Relaxed structures from a DFT study of interstitial H near the interface of Al2O3 on 4H-SiC(0001)

They can include metastable forms and reference structures, such as a clean host or a free molecule. Learned potentials proposed many of the starting structures, and made any amorphous part.

A periodic cell (Al50C75H5O81Si75, net moment 1 μB), relaxed in r2SCAN:
286
Lattice="11.0974 0 0 -0.4268 11.0892 0 0.2194 0.2714 24.2736" pbc="T T T"
C 8.172 0.786 0.116
C 5.575 9.623 0.147
C 10.312 3.067 0.225
C 7.299 3.733 0.218
C 4.267 4.432 0.177
C 6.473 6.645 0.213
C 3.415 7.521 0.227
C 0.414 8.191 0.212
C 2.571 10.473 0.237
C 0.043 0.082 0.28
C 5.164 1.509 0.31
C 8.664 8.899 0.259
C 2.201 2.327 0.363
C 1.276 5.221 0.369
C 9.444 5.964 0.429
Si 6.477 0.251 0.79
Si 8.594 2.506 0.793
Si 5.596 3.259 0.843
Si 4.728 6.183 0.75
Si 1.695 7.006 0.849
Si 6.873 8.391 0.776
Si 0.45 1.83 0.884
Si 7.715 5.435 0.9
Si 3.915 9.204 0.871
Si 0.866 9.879 0.866
Si 8.986 10.667 0.856
Si 3.48 1.059 0.967
Si 2.63 4.041 1.002
Si 9.898 7.682 0.993
Si 10.691 4.724 1.054
C 6.457 0.286 2.718
C 8.587 2.511 2.728
C 5.587 3.259 2.75
C 4.72 6.219 2.696
C 6.891 8.43 2.705
C 3.459 1.045 2.816
C 0.479 1.793 2.779
C 2.604 4.013 2.846
C 7.717 5.461 2.788
C 1.741 6.957 2.763
C 9.867 7.695 2.845
C 3.877 9.196 2.756
C 0.902 9.916 2.763
C 9.011 10.658 2.755
C 10.704 4.73 2.885
Si 1.745 0.546 3.417
Si 9.857 1.292 3.398
Si 6.88 2.016 3.367
Si 3.9 2.775 3.435
Si 8.982 4.223 3.436
Si 6.004 4.985 3.387
Si 3.036 5.748 3.415
Si 8.145 7.193 3.408
Si 5.173 7.939 3.353
Si 2.178 8.681 3.402
Si 10.288 9.43 3.418
Si 7.304 10.151 3.377
Si 4.334 10.899 3.407
Si 0.898 3.499 3.465
Si 0.05 6.467 3.46
C 1.748 0.545 5.307
C 9.858 1.293 5.3
C 6.87 2.02 5.277
C 3.888 2.765 5.317
C 0.899 3.499 5.339
C 8.993 4.235 5.322
C 6.006 4.987 5.287
C 3.033 5.732 5.309
C 0.047 6.462 5.336
C 8.145 7.201 5.3
C 5.166 7.939 5.267
C 2.178 8.678 5.298
C 10.288 9.43 5.306
C 7.299 10.153 5.28
C 4.316 10.897 5.297
Si 6.449 0.296 5.922
Si 3.458 1.037 5.934
Si 0.468 1.774 5.949
Si 8.566 2.513 5.938
Si 5.598 3.26 5.926
Si 2.608 4.002 5.947
Si 7.714 5.478 5.931
Si 4.739 6.222 5.93
Si 1.754 6.956 5.949
Si 9.854 7.703 5.934
Si 6.867 8.433 5.925
Si 3.888 9.17 5.925
Si 0.898 9.909 5.937
Si 9.001 10.657 5.929
Si 10.707 4.733 5.954
C 6.441 0.29 7.808
C 3.457 1.035 7.816
C 0.474 1.77 7.832
C 8.561 2.513 7.826
C 5.6 3.261 7.81
C 2.608 3.995 7.83
C 10.708 4.729 7.832
C 7.725 5.481 7.81
C 4.743 6.217 7.818
C 1.753 6.943 7.829
C 9.856 7.702 7.81
C 6.867 8.431 7.813
C 3.884 9.167 7.817
C 0.902 9.897 7.819
C 9.001 10.656 7.814
Si 5.168 1.533 8.446
Si 8.133 0.785 8.467
Si 2.186 2.27 8.47
Si 10.27 2.998 8.456
Si 7.294 3.774 8.472
Si 4.318 4.49 8.457
Si 1.321 5.219 8.473
Si 9.428 5.983 8.457
Si 6.451 6.706 8.47
Si 3.458 7.443 8.465
Si 0.466 8.17 8.462
Si 8.571 8.934 8.459
Si 5.589 9.657 8.471
Si 2.602 10.403 8.465
Si 10.717 11.127 8.455
C 5.168 1.538 10.314
C 10.254 2.982 10.332
C 4.316 4.483 10.343
C 9.444 5.998 10.323
C 0.477 8.15 10.348
C 8.572 8.943 10.338
C 10.727 11.11 10.336
C 8.114 0.778 10.366
C 2.196 2.27 10.381
C 7.292 3.798 10.374
C 1.319 5.2 10.371
C 6.46 6.7 10.357
C 3.451 7.432 10.356
C 5.582 9.643 10.368
C 2.603 10.403 10.363
Si 0.465 1.759 10.928
Si 8.527 2.513 10.932
Si 6.398 0.279 11.011
Si 3.486 1.036 10.985
Si 5.594 3.254 10.977
Si 2.619 4.001 10.978
Si 10.683 4.72 10.96
Si 4.757 6.207 10.965
Si 1.75 6.911 10.989
Si 9.856 7.715 10.983
Si 6.875 8.418 11.018
Si 3.878 9.148 10.975
Si 0.904 9.861 10.974
Si 9.004 10.661 10.959
Si 7.778 5.529 11.052
H 0.48 1.722 12.397
O 10.559 4.67 12.539
H 4.73 6.19 12.454
O 6.173 0.287 12.632
O 8.355 2.527 12.572
O 5.538 3.174 12.623
O 2.75 4.048 12.64
O 1.847 6.869 12.645
O 9.756 7.897 12.628
O 6.926 8.286 12.615
O 3.777 9.224 12.619
O 0.881 9.633 12.609
O 9.122 10.765 12.592
O 3.626 1.06 12.652
O 8.015 5.683 12.684
Al 4.252 10.778 13.508
Al 9.255 4.158 13.634
Al 8.155 7.475 13.585
Al 3.791 2.799 13.71
Al 1.995 8.478 13.736
Al 10.28 9.457 13.742
Al 9.618 1.031 13.84
Al 6.828 2.413 13.803
Al 2.561 5.457 13.938
O 10.244 2.669 14.134
O 10.667 11.184 14.416
O 2.037 2.022 14.46
O 7.975 1.039 14.621
O 7.683 3.811 14.625
O 8.75 8.965 14.629
O 2.716 10.085 14.618
O 5.142 1.976 14.685
O 3.878 4.394 14.775
O 2.892 7.1 14.754
O 0.45 8.607 14.796
Al 1.758 0.257 14.938
Al 0.653 2.966 14.947
O 1.213 4.684 14.928
O 9.723 5.271 15.044
O 7.627 6.877 15.248
O 5.123 10.495 15.195
Al 7.903 5.176 15.754
Al 6.685 11.219 15.807
H 3.162 0.905 15.895
Al 0.096 5.583 15.973
Al 8.175 8.423 16.228
Al 3.881 9.581 16.17
Al 4.679 1.282 16.294
Al 4.453 4.39 16.436
Al 2.869 7.152 16.512
O 11.048 2.404 16.572
Al 0.42 8.639 16.609
O 0.699 10.735 16.617
O 1.01 6.895 16.723
O 6.249 4.436 16.782
O 4.569 7.958 16.842
O 6.392 1.385 16.906
O 2.346 8.883 16.906
O 7.371 10.027 16.911
O 9.735 8.492 17.148
O 4.141 2.793 17.213
O 8.886 5.075 17.32
O 3.263 5.534 17.292
O 3.809 10.862 17.483
Al 0.306 0.985 17.561
O 0.318 4.718 17.605
Al 6.842 2.948 17.669
Al 10.045 3.565 17.692
O 7.331 7.457 17.734
Al 1.962 10.442 17.948
O 8.546 2.607 18.027
Al 5.66 7.749 18.227
O 1.922 1.143 18.374
Al 1.837 5.217 18.38
Al 8.67 6.479 18.369
O 9.734 11.224 18.531
Al 3.309 2.207 18.63
O 0.598 9.077 18.611
Al 7.109 10.287 18.701
Al 9.919 9.1 18.948
O 5.584 9.411 18.956
O 10.656 2.603 19.174
O 2.356 3.619 19.215
Al 9.166 1.448 19.351
O 6.215 3.446 19.365
O 9.838 7.259 19.43
O 7.389 0.805 19.542
O 4.578 1.263 19.548
O 5.388 6.418 19.511
Al 4.264 10.524 19.455
O 8.235 9.333 19.616
O 2.583 10.075 19.56
O 1.641 6.437 19.693
O 8.165 5.505 19.776
Al 1.759 8.383 19.839
Al 6.507 5.095 19.94
Al 1.004 2.857 20.099
Al 5.943 2.041 20.461
O 3.407 8.096 20.506
Al 9.431 6.286 20.924
O 1.518 1.393 21.038
Al 4.438 6.876 21.024
O 10.249 9.705 20.988
O 9.63 1.176 21.177
O 0.651 4.178 21.192
O 4.537 10.344 21.338
Al 1.491 5.81 21.424
Al 8.541 9.193 21.404
Al 11.167 0.286 21.476
O 4.45 2.6 21.633
O 3.41 5.484 21.608
O 1.39 8.944 21.555
O 8.286 7.405 21.711
O 7.212 2.329 21.806
O 6.452 5.142 21.784
O 10.99 6.803 21.771
O 5.727 7.873 21.834
Al 3.064 9.351 21.904
O 9.233 4.681 22.034
O 7.292 10.36 21.965
Al 3.022 1.453 22.081
Al 8.277 0.941 22.361
Al 5.742 9.615 22.418
Al 7.648 3.95 22.523
Al -0.013 8.498 22.53
Al 3.935 4.08 22.614
Al 6.883 6.79 22.553
Al 10.828 4.2 22.732
O 2.762 10.963 22.995
O 0.368 0.377 23.142
O 3.538 8.093 23.086
O 9.366 9.141 23.131
O 2.604 2.809 23.171
O 1.231 5.237 23.226
H 5.359 1.779 23.49
H 9.717 6.286 23.616

A periodic cell (Al50C75H5O81Si75, charge +1), relaxed in r2SCAN:
286
Lattice="11.0974 0 0 -0.4268 11.0892 0 0.2194 0.2714 24.2736" pbc="T T T"
C 8.172 0.777 0.119
C 10.319 3.056 0.213
C 7.308 3.727 0.208
C 4.275 4.419 0.169
C 6.477 6.637 0.221
C 0.434 8.185 0.207
C 5.58 9.609 0.174
C 0.051 0.069 0.292
C 5.168 1.496 0.308
C 3.423 7.49 0.267
C 8.674 8.893 0.253
C 2.581 10.454 0.286
C 2.207 2.315 0.373
C 1.285 5.211 0.364
C 9.453 5.958 0.42
Si 6.479 0.246 0.799
Si 8.6 2.501 0.786
Si 5.602 3.25 0.835
Si 4.733 6.169 0.76
Si 6.886 8.381 0.784
Si 0.452 1.819 0.879
Si 7.724 5.43 0.897
Si 1.698 6.991 0.86
Si 3.918 9.185 0.894
Si 0.867 9.876 0.883
Si 8.994 10.662 0.852
Si 3.486 1.052 0.979
Si 2.632 4.034 0.996
Si 10.698 4.718 1.042
Si 9.908 7.677 0.984
C 6.465 0.278 2.72
C 8.597 2.503 2.72
C 5.599 3.25 2.743
C 4.731 6.207 2.701
C 6.903 8.421 2.707
C 3.469 1.04 2.822
C 0.488 1.785 2.774
C 2.614 4.006 2.842
C 7.729 5.453 2.784
C 1.747 6.947 2.768
C 9.878 7.687 2.838
C 3.886 9.184 2.77
C 0.91 9.906 2.774
C 9.019 10.648 2.751
C 10.715 4.721 2.874
Si 1.753 0.539 3.413
Si 9.866 1.284 3.387
Si 6.889 2.01 3.358
Si 3.91 2.771 3.428
Si 8.994 4.216 3.425
Si 6.015 4.978 3.38
Si 3.044 5.741 3.41
Si 8.157 7.186 3.4
Si 5.182 7.929 3.351
Si 2.183 8.671 3.405
Si 10.296 9.422 3.413
Si 7.312 10.144 3.371
Si 4.34 10.891 3.406
Si 0.907 3.493 3.454
Si 0.057 6.458 3.454
C 1.76 0.539 5.305
C 9.871 1.283 5.29
C 6.883 2.013 5.27
C 3.902 2.761 5.313
C 0.912 3.493 5.332
C 9.008 4.229 5.313
C 6.02 4.98 5.282
C 3.044 5.726 5.306
C 0.058 6.455 5.332
C 8.159 7.196 5.295
C 5.177 7.933 5.266
C 2.188 8.67 5.302
C 10.299 9.422 5.303
C 7.309 10.146 5.276
C 4.325 10.89 5.296
Si 6.458 0.288 5.907
Si 3.47 1.032 5.921
Si 0.481 1.767 5.933
Si 8.583 2.505 5.916
Si 5.614 3.253 5.911
Si 2.621 3.996 5.932
Si 10.721 4.726 5.94
Si 7.73 5.472 5.914
Si 4.753 6.215 5.917
Si 1.764 6.949 5.941
Si 9.868 7.694 5.923
Si 6.878 8.426 5.912
Si 3.899 9.163 5.916
Si 0.91 9.901 5.928
Si 9.013 10.647 5.913
C 6.447 0.285 7.798
C 3.469 1.035 7.811
C 0.487 1.766 7.822
C 8.582 2.505 7.807
C 5.619 3.258 7.804
C 2.623 3.992 7.822
C 10.725 4.725 7.827
C 7.745 5.479 7.798
C 4.755 6.215 7.811
C 1.764 6.941 7.83
C 9.872 7.697 7.805
C 6.875 8.425 7.806
C 3.894 9.165 7.818
C 0.914 9.895 7.818
C 9.011 10.647 7.802
Si 8.143 0.777 8.427
Si 5.18 1.529 8.423
Si 2.198 2.267 8.446
Si 10.29 2.992 8.433
Si 7.327 3.768 8.433
Si 4.335 4.488 8.428
Si 9.448 5.978 8.44
Si 6.468 6.697 8.449
Si 3.471 7.44 8.45
Si 8.581 8.919 8.434
Si 10.728 11.122 8.431
Si 1.339 5.214 8.455
Si 0.479 8.17 8.453
Si 5.601 9.651 8.455
Si 2.615 10.404 8.451
C 8.116 0.769 10.324
C 5.177 1.547 10.308
C 10.277 2.98 10.323
C 7.344 3.789 10.343
C 4.342 4.481 10.329
C 9.47 5.994 10.317
C 6.478 6.687 10.342
C 8.575 8.924 10.316
C 10.728 11.11 10.322
C 2.202 2.278 10.371
C 1.344 5.197 10.367
C 3.462 7.433 10.354
C 0.488 8.161 10.36
C 5.588 9.643 10.371
C 2.614 10.419 10.364
Si 0.475 1.755 10.899
Si 8.557 2.487 10.88
Si 5.65 3.268 10.876
Si 2.644 4.001 10.946
Si 10.706 4.722 10.94
Si 4.774 6.212 10.941
Si 8.992 10.644 10.888
Si 6.404 0.284 10.979
Si 3.486 1.063 10.972
Si 7.803 5.523 11.021
Si 1.757 6.913 10.962
Si 9.86 7.716 10.966
Si 6.877 8.407 10.996
Si 3.879 9.154 10.952
Si 0.909 9.883 10.96
H 0.496 1.696 12.378
H 4.738 6.181 12.435
O 8.415 2.41 12.541
O 10.625 4.681 12.529
O 9.04 10.72 12.529
O 6.151 0.339 12.611
O 5.708 3.262 12.559
O 2.84 4.053 12.648
O 1.838 6.874 12.636
O 9.735 7.894 12.63
O 6.9 8.248 12.596
O 3.737 9.233 12.618
O 0.895 9.71 12.618
O 3.591 1.145 12.671
O 8.044 5.651 12.669
Al 4.228 10.819 13.464
Al 4.231 3.205 13.558
Al 9.333 4.193 13.626
Al 8.093 7.4 13.569
Al 2.062 8.515 13.645
Al 9.518 1.07 13.712
Al 10.051 9.452 13.675
H 2.332 1.517 13.804
Al 6.943 2.383 13.757
Al 2.536 5.5 13.918
O 10.271 2.653 14.09
O 10.364 11.117 14.435
O 7.943 1.04 14.599
O 5.157 2.098 14.639
O 7.748 3.79 14.592
O 8.638 8.894 14.622
O 2.71 10.143 14.602
O 1.882 1.554 14.688
O 3.994 4.56 14.744
O 2.858 7.144 14.73
O 0.461 8.895 14.816
Al 0.937 10.784 14.887
Al 0.618 2.835 15.005
O 1.286 4.539 14.951
O 9.782 5.253 15.045
O 7.602 6.798 15.24
O 5.118 10.573 15.152
Al 7.942 5.134 15.754
Al 6.701 11.198 15.794
Al 0.149 5.499 15.984
Al 3.809 9.662 16.081
Al 4.788 1.405 16.222
Al 8.114 8.371 16.235
Al 4.473 4.454 16.447
Al 2.839 7.208 16.492
O 10.99 2.41 16.594
O 0.97 6.916 16.595
Al 0.347 8.619 16.673
O 0.556 10.735 16.659
O 6.264 4.405 16.777
O 4.526 8.047 16.815
O 6.428 1.415 16.894
O 2.297 8.925 16.862
O 7.346 10.011 16.902
O 3.45 11.185 17.007
O 4.046 2.808 17.09
O 9.675 8.445 17.16
O 8.923 5.084 17.318
O 3.263 5.578 17.273
Al 0.219 1.012 17.633
O 0.379 4.715 17.637
Al 6.872 2.965 17.723
Al 10.062 3.592 17.748
O 7.27 7.439 17.711
Al 1.915 10.495 17.858
O 8.558 2.653 18.11
Al 5.612 7.792 18.215
O 1.862 1.147 18.384
Al 1.907 5.179 18.434
Al 8.647 6.499 18.364
O 9.634 11.208 18.541
Al 3.317 2.137 18.562
O 0.563 9.062 18.611
Al 7.112 10.314 18.693
O 5.526 9.496 18.885
Al 9.882 9.097 19.006
O 10.708 2.542 19.154
O 2.42 3.575 19.206
Al 9.146 1.452 19.407
O 6.156 3.469 19.361
O 9.823 7.248 19.432
O 2.673 10.031 19.352
O 7.375 0.821 19.541
O 4.619 1.196 19.458
O 5.344 6.47 19.518
O 8.159 9.282 19.616
O 1.695 6.451 19.682
Al 4.294 10.475 19.684
O 8.128 5.515 19.755
Al 1.774 8.433 19.833
Al 6.467 5.132 19.949
Al 1.052 2.821 20.098
Al 5.915 2.056 20.465
O 3.386 8.157 20.588
Al 9.431 6.284 20.928
O 10.191 9.719 20.919
O 1.529 1.355 21.039
Al 4.412 6.909 21.076
O 9.628 1.189 21.195
O 0.669 4.168 21.157
Al 1.5 5.806 21.427
Al 8.514 9.181 21.414
O 4.511 10.343 21.442
Al 11.158 0.264 21.489
O 1.356 9.091 21.518
O 4.423 2.553 21.598
O 3.416 5.472 21.595
O 11.025 6.838 21.735
O 8.282 7.391 21.716
O 7.207 2.339 21.787
O 6.444 5.148 21.782
O 5.731 7.89 21.851
O 9.252 4.681 22.003
Al 3.018 9.335 22.046
O 7.276 10.369 21.962
Al 2.99 1.434 22.13
Al 8.268 0.949 22.383
Al 7.658 3.957 22.518
Al 0.003 8.504 22.544
Al 5.759 9.609 22.484
Al 3.936 4.064 22.613
Al 6.879 6.787 22.57
Al 10.845 4.177 22.721
O 2.747 10.952 23.035
O 0.381 0.348 23.14
O 3.51 8.02 23.107
O 9.377 9.143 23.108
O 2.602 2.813 23.17
O 1.228 5.234 23.206
H 5.363 1.759 23.488
H 9.724 6.276 23.606

A periodic cell (Al50C75H5O81Si75, charge -1), relaxed in r2SCAN:
286
Lattice="11.0974 0 0 -0.4268 11.0892 0 0.2194 0.2714 24.2736" pbc="T T T"
C 8.171 0.773 0.115
C 10.319 3.055 0.21
C 7.307 3.723 0.205
C 4.274 4.414 0.168
C 6.478 6.63 0.212
C 0.429 8.183 0.2
C 5.579 9.604 0.17
C 0.05 0.066 0.288
C 5.167 1.492 0.307
C 3.422 7.489 0.264
C 8.67 8.889 0.252
C 2.581 10.451 0.27
C 2.207 2.311 0.366
C 1.285 5.21 0.369
C 9.45 5.954 0.419
Si 6.477 0.24 0.795
Si 8.598 2.497 0.784
Si 5.6 3.246 0.834
Si 4.732 6.165 0.755
Si 6.883 8.375 0.782
Si 8.991 10.658 0.849
Si 0.45 1.816 0.876
Si 7.721 5.425 0.897
Si 1.695 6.991 0.857
Si 3.915 9.182 0.889
Si 0.865 9.872 0.875
Si 3.482 1.047 0.973
Si 2.63 4.03 0.994
Si 10.695 4.715 1.043
Si 9.905 7.674 0.98
C 6.456 0.272 2.717
C 8.586 2.498 2.718
C 5.591 3.244 2.742
C 4.724 6.2 2.697
C 6.893 8.412 2.706
C 9.008 10.643 2.748
C 3.46 1.033 2.817
C 0.478 1.78 2.771
C 2.606 4 2.84
C 7.719 5.446 2.783
C 1.738 6.942 2.765
C 9.868 7.681 2.834
C 3.878 9.178 2.765
C 0.901 9.901 2.767
C 10.704 4.716 2.874
Si 1.742 0.534 3.411
Si 9.853 1.279 3.389
Si 6.878 2.003 3.363
Si 3.901 2.764 3.43
Si 8.982 4.21 3.43
Si 6.004 4.971 3.386
Si 3.035 5.735 3.41
Si 8.146 7.178 3.404
Si 5.172 7.92 3.353
Si 2.173 8.666 3.403
Si 10.284 9.416 3.411
Si 7.301 10.136 3.373
Si 4.331 10.884 3.406
Si 0.897 3.488 3.455
Si 0.047 6.454 3.455
C 1.741 0.533 5.297
C 9.848 1.278 5.288
C 6.864 2.005 5.274
C 3.887 2.753 5.311
C 0.897 3.487 5.329
C 8.989 4.22 5.316
C 6.003 4.971 5.285
C 3.03 5.72 5.302
C 0.041 6.448 5.33
C 8.141 7.184 5.297
C 5.161 7.92 5.264
C 2.171 8.664 5.293
C 10.278 9.415 5.296
C 7.291 10.136 5.274
C 4.31 10.881 5.291
Si 6.441 0.279 5.917
Si 3.453 1.023 5.923
Si 0.458 1.76 5.931
Si 8.559 2.499 5.934
Si 5.595 3.246 5.928
Si 2.608 3.99 5.936
Si 10.703 4.718 5.945
Si 7.71 5.46 5.931
Si 4.735 6.202 5.932
Si 1.749 6.943 5.942
Si 9.849 7.687 5.928
Si 6.86 8.415 5.92
Si 3.882 9.152 5.916
Si 0.889 9.894 5.924
Si 8.991 10.641 5.918
C 6.424 0.273 7.799
C 3.445 1.023 7.8
C 0.453 1.759 7.807
C 8.547 2.5 7.824
C 5.593 3.248 7.814
C 2.605 3.986 7.814
C 10.701 4.718 7.823
C 7.715 5.463 7.814
C 4.732 6.197 7.824
C 1.744 6.934 7.821
C 9.846 7.69 7.802
C 6.852 8.413 7.806
C 3.871 9.149 7.803
C 0.885 9.884 7.801
C 8.983 10.642 7.8
Si 5.159 1.521 8.438
Si 2.164 2.262 8.429
Si 10.258 2.985 8.444
Si 9.421 5.97 8.444
Si 8.556 8.916 8.443
Si 2.589 10.382 8.436
Si 10.701 11.115 8.43
Si 8.114 0.769 8.454
Si 7.285 3.755 8.486
Si 4.313 4.466 8.473
Si 1.319 5.207 8.454
Si 6.441 6.688 8.469
Si 3.45 7.429 8.462
Si 0.456 8.159 8.452
Si 5.571 9.637 8.463
C 8.079 0.762 10.347
C 5.144 1.525 10.303
C 2.156 2.268 10.314
C 10.24 2.979 10.326
C 1.321 5.192 10.346
C 9.439 5.99 10.309
C 0.463 8.148 10.346
C 8.549 8.926 10.318
C 2.577 10.385 10.32
C 10.698 11.104 10.309
C 7.286 3.777 10.408
C 4.309 4.451 10.381
C 6.446 6.681 10.357
C 3.437 7.42 10.356
C 5.55 9.619 10.358
Si 3.433 1.032 10.889
Si 0.447 1.75 10.891
Si 8.519 2.484 10.93
Si 10.689 4.727 10.922
Si 0.881 9.873 10.948
Si 8.967 10.649 10.918
Si 6.35 0.253 11.008
Si 5.591 3.212 11.037
Si 2.593 3.971 10.964
Si 7.776 5.527 11.044
Si 4.739 6.192 10.967
Si 1.736 6.902 10.975
Si 9.838 7.716 10.964
Si 6.847 8.409 11.002
Si 3.84 9.146 10.983
H 0.474 1.712 12.365
O 3.429 1.08 12.524
O 10.661 4.746 12.509
H 4.705 6.182 12.46
O 9.073 10.758 12.548
O 6.077 0.214 12.603
O 8.418 2.414 12.578
O 2.657 3.954 12.646
O 1.827 6.861 12.636
O 9.741 7.922 12.614
O 6.902 8.286 12.6
O 3.658 9.228 12.63
O 0.851 9.701 12.598
O 5.601 3.076 12.69
O 8.052 5.732 12.667
Al 8.13 7.488 13.567
Al 4.174 10.907 13.567
Al 9.54 1.134 13.72
Al 3.555 2.604 13.717
Al 9.445 4.335 13.681
Al 2.045 8.496 13.669
Al 10.19 9.486 13.684
Al 6.98 2.608 13.89
Al 2.552 5.391 13.937
O 10.287 2.741 14.122
O 10.496 11.201 14.392
O 7.978 1.09 14.635
O 4.456 1.343 14.608
O 7.919 3.967 14.593
O 8.72 8.97 14.616
O 2.694 10.124 14.631
O 1.969 1.821 14.668
O 2.896 7.054 14.735
O 3.844 4.259 14.75
O 0.472 8.757 14.778
Al 1.12 11.124 14.817
Al 0.643 2.891 15.034
O 1.238 4.601 14.981
O 9.832 5.484 15.039
H 5.994 2.779 15.201
O 7.606 6.908 15.248
O 5.252 10.301 15.167
Al 6.725 11.141 15.743
Al 7.989 5.261 15.773
Al 0.171 5.573 16.022
Al 3.879 9.614 16.084
Al 8.185 8.432 16.221
Al 4.821 1.369 16.27
Al 4.526 4.373 16.37
Al 2.897 7.159 16.495
O 10.987 2.414 16.622
Al 0.425 8.638 16.597
O 0.661 10.753 16.584
O 1.042 6.919 16.702
O 6.315 4.503 16.827
O 4.56 7.975 16.849
O 2.358 8.897 16.867
O 7.444 10.027 16.91
O 6.456 1.294 16.96
O 3.555 11.103 17.094
O 4.166 2.782 17.169
O 9.746 8.468 17.15
O 8.988 5.119 17.311
O 3.313 5.518 17.254
Al 0.282 0.976 17.557
Al 6.874 2.948 17.637
O 0.398 4.712 17.65
O 7.339 7.46 17.733
Al 10.077 3.596 17.754
Al 1.978 10.472 17.846
O 8.561 2.657 18.074
Al 5.668 7.77 18.207
O 1.895 1.147 18.37
Al 1.941 5.183 18.4
Al 8.703 6.517 18.364
O 9.716 11.239 18.544
Al 3.347 2.137 18.587
O 0.607 9.105 18.601
Al 7.136 10.335 18.668
O 5.573 9.481 18.888
Al 9.928 9.116 18.965
O 10.67 2.621 19.22
O 2.437 3.575 19.212
O 6.206 3.448 19.343
Al 9.18 1.477 19.385
O 9.859 7.279 19.442
O 2.689 10.037 19.387
O 4.638 1.189 19.498
O 5.396 6.452 19.514
O 7.411 0.825 19.568
O 8.216 9.335 19.605
O 8.182 5.515 19.749
O 1.719 6.443 19.68
Al 4.324 10.469 19.654
Al 1.805 8.426 19.809
Al 6.519 5.107 19.907
Al 1.059 2.838 20.089
Al 5.973 2.041 20.435
O 3.421 8.136 20.567
Al 9.454 6.29 20.921
O 1.541 1.366 21.034
Al 4.447 6.885 21.039
O 10.234 9.71 20.956
O 9.642 1.177 21.195
O 0.701 4.173 21.174
Al 1.521 5.811 21.418
Al 8.538 9.188 21.395
O 4.536 10.325 21.428
Al 11.175 0.275 21.48
O 1.39 9.045 21.511
O 4.448 2.561 21.604
O 3.438 5.472 21.596
O 11.034 6.828 21.744
O 8.294 7.397 21.701
O 7.227 2.336 21.795
O 6.477 5.142 21.759
O 5.741 7.875 21.851
O 9.266 4.682 22.012
Al 3.048 9.323 22.013
O 7.29 10.357 21.966
Al 3.018 1.434 22.108
Al 8.281 0.94 22.371
Al 7.672 3.954 22.512
Al 0.007 8.517 22.519
Al 5.772 9.595 22.476
Al 3.947 4.058 22.605
Al 6.897 6.778 22.555
Al 10.861 4.184 22.719
O 2.762 10.948 23.018
O 0.39 0.341 23.137
O 3.52 8.03 23.109
O 9.374 9.137 23.113
O 2.613 2.802 23.166
O 1.243 5.234 23.213
H 5.363 1.757 23.486
H 9.722 6.271 23.606
